Relaxed structures from a DFT study of the reaction Si-H + H2S → Si-SH + H2 of one molecule with one Si-H bond in hydrogenated amorphous silicon carbonitride (SiCN:H) with 39% H (modelled as Si36N22C28H54)

They can include metastable forms, forms that only their symmetry keeps from distorting, and reference structures, such as a clean host or a free molecule. Many lattices were held, and may come from another functional. Learned potentials proposed many of the starting structures, and made any amorphous part.

A cell of the film with the gas or its products, at a minimum along the reaction's path (28 C, 56 H, 22 N, 1 S and 36 Si atoms), relaxed in r2SCAN+rVV10:
143
Lattice="11.5693 0.2679 -0.4327 0.2692 11.4984 0.0281 -0.4302 0.0328 11.6362" pbc="T T T"
C 7.874 11.155 0.079
Si 8.815 1.074 0.279
H 8.276 3.491 0.254
C 5.352 6.966 0.267
N 4.959 3.071 0.357
H 0.396 3.545 0.537
H 0.482 5.431 0.578
C 0.183 2.499 0.746
H 11.415 8.54 0.69
H 3.56 9.82 0.664
Si 3.412 3.759 0.912
C 8.014 2.684 0.958
Si 3.665 6.869 1.036
H 6.124 6.891 1.039
H 4.783 10.904 1.045
H 11.017 2.789 1.115
C 0.727 8.926 1.093
C 5.052 0.339 1.205
Si 1.764 1.59 1.157
Si 0.346 10.754 1.16
C 10.167 0.379 1.52
Si 6.272 3.166 1.523
Si 6.978 11.101 1.781
N 1.782 11.501 1.811
H 10.712 1.272 1.856
H 8.577 2.926 1.878
H 6.429 4.6 1.9
C 3.361 5.276 1.928
S 8.729 7.1 1.987
C 2.902 2.485 2.238
H 11.608 6.916 2.317
H 4.071 8.991 2.266
H 4.284 5.133 2.519
C 3.471 8.092 2.454
Si 4.31 1.325 2.573
H 9.137 5.954 2.558
H 9.58 7.84 2.716
Si 1.66 8.511 2.67
N 6.278 9.855 2.817
N 7.787 0.446 2.929
N 5.715 2.296 2.944
H 6.814 9.011 3.025
Si 9.683 11.351 3.196
C 0.918 6.949 3.327
H 9.637 9.864 3.279
Si 2.124 5.54 3.398
Si 2.117 11.39 3.49
H 5.633 6.81 3.625
N 1.461 9.833 3.789
C 3.65 0.146 3.878
Si 2.086 2.716 3.877
N 1.14 4.169 3.878
Si 6.87 1.506 3.962
Si 4.302 7.376 4.003
N 1.038 1.321 4.107
Si 5.344 10.435 4.212
H 7.274 3.682 4.281
H 0.593 7.069 4.37
N 7.724 2.831 4.619
H 10.765 5.778 4.648
N 3.34 5.971 4.62
N 10.264 0.295 4.734
H 1.219 9.535 4.721
Si 11.374 1.643 4.869
N 10.497 3.147 4.879
H 5.449 4.468 4.951
C 5.91 0.44 5.133
C 4.749 8.855 5.137
Si -0.016 4.273 5.215
H 9.535 8.69 5.243
Si 4.161 1.12 5.437
C 3.225 2.83 5.413
Si 4.064 4.59 5.474
H 8.571 5.655 5.506
H 3.871 9.149 5.732
Si 8.955 3.193 5.757
H 5.516 8.515 5.851
H 8.337 9.832 5.868
H 6.514 0.279 6.033
C 9.322 9.389 6.058
H 1.521 10.206 6.203
Si 10.652 10.693 6.2
C 8.664 4.942 6.334
H 0.789 8.579 6.285
N 0.938 4.269 6.662
C 0.787 9.583 6.735
N 0.733 1.506 6.771
Si 1.905 2.834 6.846
H 1.496 5.115 6.792
N 3.811 0.342 6.926
H 7.726 4.975 6.904
H 9.467 5.29 6.994
H 9.262 8.809 6.985
H 4.505 10.913 6.985
N 8.533 2.17 7.153
N 4.069 4.994 7.154
H 7.576 2.522 7.305
H 4.184 5.968 7.419
H 5.496 2.951 7.94
H 7.182 11.068 7.933
C 10.629 11.562 7.889
Si 0.329 0.898 8.325
H 2.883 8.703 8.277
Si 8.809 0.987 8.392
Si 4.319 3.78 8.359
Si 1.664 9.562 8.382
Si 3.294 0.835 8.475
C 2.814 2.671 8.459
H 0.689 6.112 8.701
N 7.754 11.395 8.708
H 11.203 5.056 8.792
C 2.049 11.322 8.868
H 10.832 6.744 9.236
H 9.274 8.673 9.158
H 5.576 1.167 9.3
Si 10.904 10.412 9.414
N 0.185 2.227 9.502
C 0.067 5.748 9.524
H 4.656 4.448 9.631
N 0.616 8.944 9.649
C 4.669 0.757 9.75
H 6.655 9.34 9.83
Si 1.783 2.751 10.029
C 9.404 9.425 9.953
H 5.165 11.197 9.977
H 8.515 2.721 10.061
Si 7.775 10.292 10.088
C 8.994 1.733 10.151
Si 10.796 1.893 10.416
H 3.573 9.514 10.61
Si 1.907 11.321 10.698
H 9.659 8.86 10.856
N 2 4.128 11.092
Si 1.038 5.582 11.091
C 0.044 11.348 11.064
H 6.345 0.239 11.216
C 2.311 1.433 11.233
H 5.069 6.183 11.186
Si 1.362 8.575 11.211
C 2.755 9.781 11.288
Si 4.148 1.453 11.412
N 1.99 6.984 11.419
H 5.067 7.947 11.376

A cell of the film with the gas or its products, at a minimum along the reaction's path (28 C, 56 H, 22 N, 1 S and 36 Si atoms), relaxed in r2SCAN+rVV10:
143
Lattice="11.5693 0.2679 -0.4327 0.2692 11.4984 0.0281 -0.4302 0.0328 11.6362" pbc="T T T"
C 7.88 11.167 0.074
H 8.284 3.499 0.247
Si 8.825 1.081 0.275
C 5.377 6.989 0.292
N 4.968 3.078 0.353
H 0.403 3.552 0.531
H 0.507 5.445 0.596
C 0.191 2.506 0.741
H 11.423 8.549 0.688
H 3.57 9.828 0.661
Si 3.42 3.766 0.909
C 8.024 2.693 0.953
Si 3.676 6.878 1.036
H 4.791 10.912 1.039
H 11.025 2.796 1.11
H 6.125 6.971 1.091
C 0.737 8.931 1.088
C 5.059 0.347 1.199
Si 1.772 1.597 1.152
Si 0.356 10.76 1.156
C 10.177 0.385 1.515
Si 6.281 3.165 1.517
Si 6.986 11.11 1.776
N 1.791 11.508 1.806
H 10.721 1.277 1.854
H 8.588 2.939 1.871
H 6.431 4.602 1.896
C 3.37 5.284 1.925
H 8.06 5.976 2.128
C 2.911 2.493 2.234
S 8.717 7.15 2.182
H 11.603 6.935 2.326
H 4.078 8.999 2.267
H 4.289 5.138 2.52
C 3.477 8.1 2.454
Si 4.317 1.331 2.568
Si 1.665 8.518 2.668
N 6.286 9.864 2.811
N 7.797 0.452 2.923
N 5.725 2.3 2.939
H 6.862 9.049 3.036
H 9.459 6.757 3.231
Si 9.691 11.346 3.188
C 0.923 6.958 3.327
H 9.645 9.859 3.261
Si 2.128 5.549 3.393
Si 2.124 11.398 3.485
H 5.637 6.813 3.624
N 1.467 9.842 3.784
C 3.658 0.153 3.873
Si 2.093 2.723 3.872
N 1.146 4.176 3.873
Si 6.88 1.509 3.957
Si 4.308 7.384 4.002
N 1.046 1.328 4.103
Si 5.353 10.442 4.205
H 7.271 3.686 4.288
H 0.61 7.084 4.374
N 7.731 2.837 4.616
N 3.345 5.979 4.616
N 10.274 0.297 4.729
H 10.774 5.783 4.652
H 1.198 9.552 4.711
Si 11.381 1.646 4.865
N 10.505 3.152 4.877
H 5.454 4.478 4.944
C 5.918 0.445 5.128
C 4.759 8.863 5.134
Si -0.008 4.275 5.211
H 9.537 8.713 5.217
Si 4.17 1.126 5.432
C 3.234 2.837 5.408
Si 4.069 4.598 5.469
H 8.56 5.659 5.504
H 3.884 9.157 5.733
Si 8.963 3.198 5.752
H 5.529 8.523 5.845
H 8.346 9.835 5.887
H 6.522 0.285 6.029
C 9.335 9.391 6.053
H 1.535 10.206 6.197
Si 10.662 10.696 6.196
C 8.666 4.947 6.331
H 0.801 8.583 6.281
N 0.946 4.275 6.658
C 0.799 9.587 6.73
N 0.742 1.511 6.766
Si 1.913 2.839 6.842
H 1.507 5.12 6.781
N 3.822 0.35 6.922
H 7.732 4.973 6.907
H 9.471 5.304 6.983
H 9.292 8.791 6.968
H 4.517 10.921 6.981
N 8.54 2.172 7.146
N 4.077 5.002 7.148
H 7.58 2.517 7.293
H 4.19 5.976 7.413
H 5.507 2.964 7.944
H 7.191 11.072 7.929
C 10.639 11.567 7.884
Si 0.339 0.904 8.321
H 2.894 8.71 8.274
Si 8.818 0.992 8.387
Si 4.326 3.79 8.356
Si 1.674 9.568 8.378
Si 3.303 0.842 8.47
C 2.823 2.678 8.455
H 0.677 6.056 8.695
N 7.763 11.4 8.703
H 11.149 5.066 8.855
C 2.059 11.328 8.863
H 10.857 6.784 9.246
H 9.282 8.679 9.157
H 5.585 1.173 9.295
Si 10.914 10.417 9.41
N 0.194 2.233 9.498
C 0.058 5.75 9.544
H 4.656 4.463 9.628
N 0.626 8.949 9.645
C 4.677 0.764 9.745
H 6.665 9.347 9.828
Si 1.791 2.758 10.024
C 9.412 9.432 9.951
H 5.173 11.204 9.974
C 9.004 1.74 10.145
H 8.526 2.728 10.054
Si 7.784 10.301 10.086
Si 10.805 1.898 10.411
H 3.583 9.523 10.606
Si 1.916 11.329 10.694
H 9.669 8.87 10.855
N 2.009 4.135 11.089
Si 1.05 5.589 11.098
C 0.054 11.354 11.059
H 6.356 0.255 11.207
C 2.32 1.441 11.229
H 5.141 6.184 11.247
Si 1.374 8.581 11.207
C 2.765 9.789 11.284
Si 4.156 1.46 11.406
N 2.01 6.992 11.412
H 5.078 7.955 11.37

A cell of the film with the gas or its products, at a minimum along the reaction's path (28 C, 56 H, 22 N, 1 S and 36 Si atoms), relaxed in r2SCAN+rVV10:
143
Lattice="11.5693 0.2679 -0.4327 0.2692 11.4984 0.0281 -0.4302 0.0328 11.6362" pbc="T T T"
C 7.874 11.165 0
Si 8.826 1.073 0.209
H 8.288 3.486 0.204
C 5.368 6.98 0.203
N 4.969 3.047 0.282
H 0.411 3.528 0.469
H 11.411 8.534 0.607
H 3.562 9.795 0.564
C 0.191 2.484 0.672
H 0.63 5.4 0.733
Si 3.428 3.737 0.844
C 8.023 2.673 0.899
H 11.026 2.781 1.041
H 6.144 6.836 0.963
Si 3.667 6.861 0.954
C 0.731 8.907 1.008
H 4.783 10.878 0.958
C 5.052 0.315 1.115
Si 1.772 1.571 1.078
Si 0.353 10.742 1.085
C 10.184 0.392 1.451
Si 6.277 3.142 1.452
Si 6.986 11.09 1.697
N 1.796 11.48 1.73
H 10.727 1.284 1.788
H 8.58 2.914 1.823
H 6.419 4.574 1.838
C 3.376 5.265 1.85
C 2.911 2.463 2.163
H 3.99 9.022 2.204
H 11.562 6.913 2.32
H 4.298 5.133 2.444
C 3.461 8.078 2.381
H 6.058 8.949 2.413
Si 4.311 1.293 2.493
Si 1.639 8.483 2.596
N 6.362 9.841 2.804
N 7.776 0.408 2.863
N 5.718 2.262 2.865
S 9.604 9.162 2.913
Si 9.677 11.319 3.093
Si 2.117 5.514 3.312
C 0.915 6.923 3.27
H 8.294 9.119 3.271
Si 2.117 11.368 3.412
H 5.62 6.809 3.55
N 1.462 9.811 3.707
C 3.648 0.124 3.804
Si 2.085 2.688 3.798
N 1.141 4.139 3.791
Si 6.868 1.482 3.892
Si 4.282 7.356 3.939
N 1.033 1.293 4.03
H 7.308 3.659 4.163
Si 5.352 10.413 4.152
H 0.643 7.063 4.326
N 7.716 2.808 4.549
H 10.745 5.74 4.522
N 3.334 5.947 4.54
N 10.243 0.259 4.643
H 1.117 9.543 4.617
Si 11.361 1.612 4.786
N 10.489 3.117 4.795
H 5.443 4.442 4.861
C 5.908 0.411 5.056
Si -0.029 4.246 5.117
C 4.724 8.84 5.064
C 3.221 2.81 5.335
Si 4.152 1.098 5.357
Si 4.062 4.567 5.392
H 8.614 5.647 5.441
H 9.344 8.598 5.556
H 3.835 9.142 5.638
Si 8.951 3.175 5.679
H 8.265 9.983 5.734
H 5.479 8.5 5.79
H 6.508 0.249 5.959
C 9.155 9.493 6.148
H 1.438 10.266 6.122
Si 10.596 10.685 6.144
H 0.777 8.612 6.158
C 8.665 4.922 6.26
H 10.928 7.058 6.324
N 0.926 4.26 6.571
C 0.741 9.594 6.645
N 0.722 1.493 6.69
H 1.486 5.109 6.679
N 3.802 0.324 6.846
Si 1.893 2.822 6.765
H 7.708 4.958 6.797
H 4.483 10.89 6.907
H 9.448 5.247 6.955
H 11.2 7.347 6.954
N 8.519 2.153 7.072
N 4.072 4.976 7.069
H 7.555 2.491 7.207
H 8.924 9.197 7.174
H 4.166 5.951 7.334
C 10.624 11.572 7.824
H 5.49 2.933 7.858
H 7.203 11.057 7.857
Si 0.324 0.894 8.249
H 2.855 8.691 8.16
Si 8.805 0.992 8.327
Si 4.315 3.763 8.276
Si 1.64 9.553 8.283
Si 3.285 0.82 8.393
C 2.807 2.659 8.378
N 7.748 11.403 8.642
H 0.314 5.387 8.746
C 2.039 11.307 8.783
H 5.568 1.155 9.208
H 10.926 6.844 9.22
H 9.287 8.625 9.159
Si 10.897 10.406 9.339
N 0.188 2.219 9.43
H 10.647 5.098 9.431
H 4.652 4.431 9.549
N 0.601 8.925 9.559
C 4.664 0.744 9.663
C -0.155 5.599 9.712
H 6.653 9.342 9.757
C 9.4 9.426 9.905
H 5.166 11.184 9.889
Si 1.784 2.74 9.955
H 8.525 2.729 10
Si 7.772 10.297 10.017
C 8.997 1.738 10.083
Si 10.801 1.882 10.341
H 3.566 9.495 10.503
Si 1.905 11.305 10.613
H 9.653 8.924 10.845
N 2.009 4.105 11.034
C 0.045 11.335 10.988
H 6.361 0.272 11.136
Si 1.03 5.541 11.128
H 5.074 6.24 11.074
Si 1.357 8.554 11.119
C 2.313 1.414 11.15
C 2.752 9.758 11.189
Si 4.149 1.434 11.326
N 1.994 6.963 11.329
H 5.099 7.986 11.362

A cell of the film after the reaction, with the volatile product taken out (28 C, 54 H, 22 N, 1 S and 36 Si atoms), relaxed in r2SCAN+rVV10:
141
Lattice="11.5693 0.2679 -0.4327 0.2692 11.4984 0.0281 -0.4302 0.0328 11.6362" pbc="T T T"
C 7.864 11.165 0.009
Si 8.816 1.072 0.22
H 8.271 3.483 0.212
C 5.366 6.977 0.238
N 4.956 3.051 0.294
H 0.414 3.534 0.464
H 0.468 5.429 0.464
H 11.406 8.535 0.615
H 3.553 9.812 0.592
C 0.188 2.493 0.679
Si 3.41 3.742 0.846
C 8.009 2.671 0.91
H 11.022 2.798 1.048
Si 3.659 6.859 0.979
H 6.14 6.854 1.004
C 0.723 8.912 1.026
H 4.777 10.881 0.965
C 5.044 0.318 1.127
Si 1.762 1.572 1.089
Si 0.345 10.745 1.1
C 10.174 0.395 1.465
Si 6.264 3.143 1.466
Si 6.976 11.087 1.706
N 1.787 11.483 1.744
H 10.715 1.29 1.8
H 8.569 2.916 1.831
H 6.408 4.573 1.856
C 3.356 5.262 1.863
C 2.899 2.465 2.172
H 3.978 9.021 2.225
H 11.562 6.898 2.276
C 3.447 8.078 2.402
H 6.036 8.951 2.413
Si 4.299 1.293 2.504
H 4.273 5.113 2.461
Si 1.626 8.48 2.613
N 6.347 9.836 2.81
N 7.766 0.402 2.875
N 5.706 2.259 2.879
S 9.601 9.159 2.927
Si 9.667 11.316 3.106
Si 2.101 5.511 3.326
C 0.895 6.913 3.26
H 8.296 9.105 3.295
Si 2.103 11.366 3.427
H 5.603 6.801 3.571
N 1.448 9.808 3.726
C 3.635 0.12 3.814
Si 2.071 2.686 3.808
N 1.126 4.136 3.803
Si 6.856 1.475 3.902
N 1.018 1.291 4.041
Si 4.266 7.353 3.959
H 7.29 3.648 4.182
Si 5.338 10.408 4.16
H 0.582 7.043 4.305
N 7.705 2.797 4.561
H 10.745 5.746 4.569
N 3.315 5.944 4.554
H 1.013 9.563 4.603
N 10.506 11.743 4.689
Si 11.35 1.605 4.801
N 10.478 3.112 4.812
H 5.428 4.444 4.865
C 5.898 0.401 5.064
Si -0.038 4.242 5.136
C 4.711 8.838 5.079
C 3.212 2.803 5.343
Si 4.144 1.091 5.368
Si 4.047 4.561 5.402
H 8.524 5.618 5.372
H 9.461 8.51 5.636
Si 8.94 3.177 5.689
H 3.823 9.144 5.651
H 8.293 9.831 5.718
H 5.468 8.501 5.805
H 6.503 0.234 5.963
H 1.456 10.143 6.116
C 8.626 4.936 6.223
H 0.714 8.533 6.237
C 9.201 9.423 6.176
Si 10.598 10.666 6.163
N 0.919 4.237 6.583
N 0.716 1.477 6.7
H 1.466 5.089 6.72
C 0.726 9.541 6.676
Si 1.887 2.807 6.773
H 7.685 4.968 6.787
N 3.801 0.317 6.859
H 9.417 5.328 6.873
H 4.489 10.886 6.92
N 8.52 2.169 7.095
N 4.065 4.968 7.08
H 7.559 2.511 7.239
H 8.961 9.164 7.211
H 4.187 5.941 7.344
C 10.617 11.564 7.838
H 5.483 2.916 7.853
H 7.191 11.063 7.866
H 2.849 8.679 8.196
Si 0.317 0.884 8.261
Si 8.801 0.992 8.338
Si 4.312 3.75 8.28
Si 1.632 9.541 8.309
Si 3.279 0.811 8.405
C 2.802 2.649 8.385
H 0.769 6.127 8.612
N 7.743 11.402 8.65
H 11.272 5.058 8.652
C 2.034 11.3 8.796
H 10.882 6.739 9.105
H 5.56 1.153 9.22
H 9.288 8.617 9.193
N 0.182 2.214 9.437
C 0.123 5.747 9.41
Si 10.89 10.406 9.36
H 4.66 4.41 9.553
N 0.598 8.931 9.592
C 4.657 0.741 9.677
H 6.645 9.342 9.762
C 9.393 9.428 9.929
H 5.161 11.184 9.908
Si 1.78 2.735 9.959
H 8.519 2.727 10.01
Si 7.763 10.297 10.026
C 8.99 1.736 10.095
Si 10.794 1.886 10.354
H 3.566 9.502 10.536
Si 1.898 11.307 10.627
H 9.64 8.94 10.877
N 2.006 4.115 11.021
Si 1.052 5.572 11.002
C 0.038 11.34 11.004
H 6.351 0.274 11.147
H 5.083 6.223 11.125
Si 1.357 8.564 11.146
C 2.305 1.418 11.162
C 2.749 9.768 11.216
Si 4.141 1.437 11.338
N 2 6.975 11.351
H 5.091 7.974 11.378

A cell of the film after the reaction, with the volatile product taken out (28 C, 54 H, 22 N, 1 S and 36 Si atoms), relaxed in r2SCAN+rVV10:
141
Lattice="11.5693 0.2679 -0.4327 0.2692 11.4984 0.0281 -0.4302 0.0328 11.6362" pbc="T T T"
C 7.864 11.157 0.021
Si 8.81 1.071 0.214
H 8.277 3.483 0.201
N 4.955 3.058 0.289
C 5.374 6.984 0.25
H 0.443 5.444 0.41
H 0.394 3.542 0.468
H 11.452 8.507 0.61
H 3.573 9.818 0.595
C 0.182 2.496 0.678
Si 3.411 3.752 0.843
C 8.012 2.675 0.901
H 11.018 2.784 1.049
Si 3.672 6.866 0.996
H 6.143 6.927 1.028
C 0.745 8.917 1.044
H 4.775 10.895 0.975
C 5.041 0.332 1.131
Si 1.762 1.584 1.083
Si 0.357 10.746 1.095
C 10.165 0.368 1.458
Si 6.267 3.156 1.457
H 9.752 9.131 1.747
Si 6.96 11.098 1.719
N 1.783 11.498 1.745
H 10.706 1.262 1.803
H 8.571 2.919 1.823
H 6.419 4.587 1.835
C 3.364 5.264 1.867
C 2.898 2.475 2.167
H 4.079 8.983 2.22
H 11.586 6.91 2.278
C 3.47 8.091 2.413
Si 4.304 1.316 2.5
H 4.28 5.108 2.464
Si 1.663 8.495 2.642
N 6.257 9.854 2.753
N 7.776 0.441 2.877
N 5.709 2.283 2.877
H 6.907 9.118 3.038
S 9.587 9.147 3.079
Si 9.657 11.345 3.118
Si 2.116 5.521 3.333
C 0.915 6.925 3.266
Si 2.123 11.374 3.425
H 5.626 6.799 3.586
C 3.647 0.136 3.803
Si 2.074 2.696 3.804
N 1.129 4.145 3.8
N 1.518 9.805 3.795
Si 6.853 1.504 3.91
N 1.026 1.295 4.037
Si 4.295 7.367 3.961
H 7.309 3.681 4.177
Si 5.329 10.429 4.152
H 0.607 7.056 4.312
H 0.618 9.775 4.268
N 7.703 2.826 4.57
H 10.738 5.74 4.559
N 3.331 5.953 4.557
N 10.528 11.728 4.684
Si 11.362 1.603 4.8
N 10.48 3.103 4.803
H 5.436 4.443 4.892
C 5.896 0.434 5.075
Si -0.039 4.24 5.129
C 4.736 8.853 5.088
C 3.211 2.812 5.341
Si 4.145 1.106 5.369
Si 4.05 4.572 5.409
H 8.58 5.635 5.454
H 8.261 9.927 5.599
Si 8.948 3.175 5.695
H 9.356 8.533 5.662
H 3.844 9.145 5.662
H 5.497 8.526 5.814
H 6.49 0.275 5.982
H 1.371 9.764 5.954
C 9.118 9.492 6.129
Si 10.589 10.653 6.173
C 8.675 4.923 6.281
H 0.478 8.358 6.464
N 0.911 4.234 6.579
N 0.716 1.474 6.7
H 1.457 5.086 6.718
C 0.651 9.419 6.702
N 3.784 0.322 6.849
Si 1.886 2.808 6.77
H 7.741 4.954 6.855
H 9.482 5.271 6.936
H 4.415 10.866 6.887
N 8.512 2.135 7.075
N 4.051 4.975 7.088
H 7.538 2.453 7.191
H 8.791 9.293 7.154
H 4.16 5.948 7.356
H 5.478 2.921 7.838
C 10.617 11.556 7.84
H 7.149 11.086 7.892
H 2.844 8.675 8.187
Si 0.319 0.878 8.258
Si 8.799 0.98 8.338
Si 4.309 3.751 8.279
Si 1.621 9.53 8.295
Si 3.277 0.81 8.399
C 2.8 2.648 8.382
H 0.88 6.17 8.599
N 7.743 11.39 8.658
C 2.032 11.292 8.788
H -0.19 4.811 8.999
H 10.943 6.749 9.02
H 9.281 8.643 9.142
H 5.558 1.161 9.217
N 0.18 2.213 9.433
C 0.2 5.769 9.358
Si 10.899 10.403 9.364
H 4.664 4.401 9.557
N 0.607 8.934 9.609
C 4.656 0.744 9.674
H 6.646 9.332 9.777
C 9.395 9.421 9.913
H 5.164 11.187 9.903
Si 1.778 2.738 9.956
H 8.515 2.72 10.004
Si 7.762 10.289 10.034
C 8.99 1.731 10.091
Si 10.794 1.887 10.351
H 3.578 9.511 10.536
Si 1.903 11.306 10.621
H 9.66 8.883 10.83
N 2.004 4.118 11.019
Si 1.065 5.586 10.983
C 0.041 11.342 11.004
H 6.344 0.248 11.153
C 2.305 1.421 11.156
H 5.112 6.201 11.174
Si 1.378 8.571 11.157
C 2.765 9.777 11.22
Si 4.141 1.443 11.337
N 2.01 6.98 11.366
H 5.075 7.965 11.354

A cell of the film after the gas was taken out (28 C, 54 H, 22 N and 36 Si atoms), relaxed in r2SCAN+rVV10:
140
Lattice="11.5693 0.2679 -0.4327 0.2692 11.4984 0.0281 -0.4302 0.0328 11.6362" pbc="T T T"
C 7.87 11.156 0.076
H 8.266 3.485 0.244
Si 8.814 1.072 0.277
C 5.373 6.978 0.293
N 4.957 3.069 0.358
H 0.395 3.543 0.531
H 0.485 5.444 0.563
C 0.182 2.499 0.743
H 11.416 8.541 0.686
H 3.56 9.822 0.667
Si 3.411 3.759 0.911
C 8.011 2.681 0.953
Si 3.672 6.871 1.044
H 4.779 10.902 1.044
H 11.016 2.79 1.112
H 6.144 6.903 1.068
C 0.729 8.923 1.091
C 5.048 0.337 1.204
Si 1.763 1.59 1.155
Si 0.347 10.753 1.159
C 10.166 0.375 1.518
Si 6.272 3.163 1.523
Si 6.975 11.106 1.778
N 1.782 11.501 1.809
H 10.708 1.27 1.856
H 8.579 2.934 1.867
H 6.426 4.595 1.902
C 3.357 5.277 1.929
C 2.9 2.486 2.237
H 4.061 8.994 2.275
H 11.562 6.939 2.381
H 4.274 5.126 2.527
C 3.464 8.092 2.46
Si 4.307 1.325 2.571
Si 1.651 8.51 2.674
N 6.273 9.855 2.815
N 7.785 0.441 2.927
N 5.715 2.291 2.943
H 6.87 9.071 3.084
Si 9.681 11.337 3.191
C 0.906 6.955 3.346
H 9.628 9.849 3.261
Si 2.112 5.541 3.396
Si 2.112 11.392 3.488
H 5.628 6.813 3.635
N 1.455 9.836 3.787
C 3.645 0.147 3.877
Si 2.081 2.716 3.875
N 1.135 4.168 3.876
Si 6.869 1.501 3.961
Si 4.293 7.378 4.009
N 1.034 1.321 4.105
Si 5.337 10.439 4.212
H 7.3 3.677 4.253
H 0.629 7.086 4.401
N 7.72 2.824 4.623
N 3.333 5.972 4.619
N 10.265 0.285 4.731
H 10.76 5.776 4.651
H 1.185 9.548 4.714
Si 11.37 1.638 4.868
N 10.494 3.141 4.882
H 5.442 4.469 4.947
C 5.907 0.437 5.132
C 4.741 8.859 5.14
Si -0.025 4.271 5.213
H 9.545 8.69 5.235
Si 4.159 1.121 5.436
C 3.222 2.83 5.411
Si 4.058 4.59 5.472
H 8.558 5.645 5.499
H 3.863 9.155 5.734
Si 8.952 3.189 5.757
H 5.507 8.52 5.857
H 8.342 9.822 5.873
H 6.51 0.276 6.033
C 9.329 9.38 6.057
H 1.526 10.199 6.201
Si 10.655 10.686 6.199
C 8.652 4.939 6.331
H 0.794 8.574 6.285
N 0.933 4.264 6.659
C 0.791 9.579 6.734
N 0.733 1.5 6.769
Si 1.901 2.831 6.844
H 1.488 5.111 6.791
N 3.811 0.343 6.926
H 7.711 4.965 6.895
H 9.448 5.299 6.991
H 9.273 8.793 6.979
H 4.507 10.916 6.985
N 8.53 2.163 7.15
N 4.064 4.995 7.151
H 7.569 2.506 7.296
H 4.174 5.969 7.416
H 5.494 2.955 7.939
H 7.183 11.064 7.931
C 10.63 11.558 7.887
Si 0.33 0.895 8.323
H 2.888 8.702 8.279
Si 8.81 0.983 8.39
Si 4.315 3.782 8.357
Si 1.668 9.56 8.382
Si 3.294 0.835 8.474
C 2.812 2.67 8.457
H 0.72 6.116 8.691
N 7.754 11.391 8.705
H 11.229 5.06 8.774
C 2.051 11.32 8.867
H 10.855 6.749 9.211
H 9.275 8.672 9.158
H 5.575 1.169 9.299
Si 10.907 10.41 9.412
N 0.186 2.222 9.502
C 0.091 5.752 9.508
H 4.65 4.451 9.629
N 0.62 8.941 9.65
C 4.668 0.758 9.749
H 6.657 9.337 9.828
Si 1.782 2.749 10.027
C 9.405 9.424 9.951
H 5.166 11.198 9.975
C 8.995 1.729 10.148
H 8.516 2.716 10.056
Si 7.774 10.293 10.087
Si 10.796 1.889 10.414
H 3.578 9.517 10.613
Si 1.908 11.321 10.697
H 9.666 8.863 10.854
N 2.001 4.127 11.09
Si 1.051 5.586 11.083
C 0.045 11.345 11.062
H 6.344 0.242 11.211
C 2.31 1.433 11.232
H 5.099 6.201 11.208
Si 1.369 8.574 11.211
C 2.757 9.783 11.29
Si 4.147 1.453 11.411
N 2.007 6.986 11.416
H 5.083 7.964 11.409
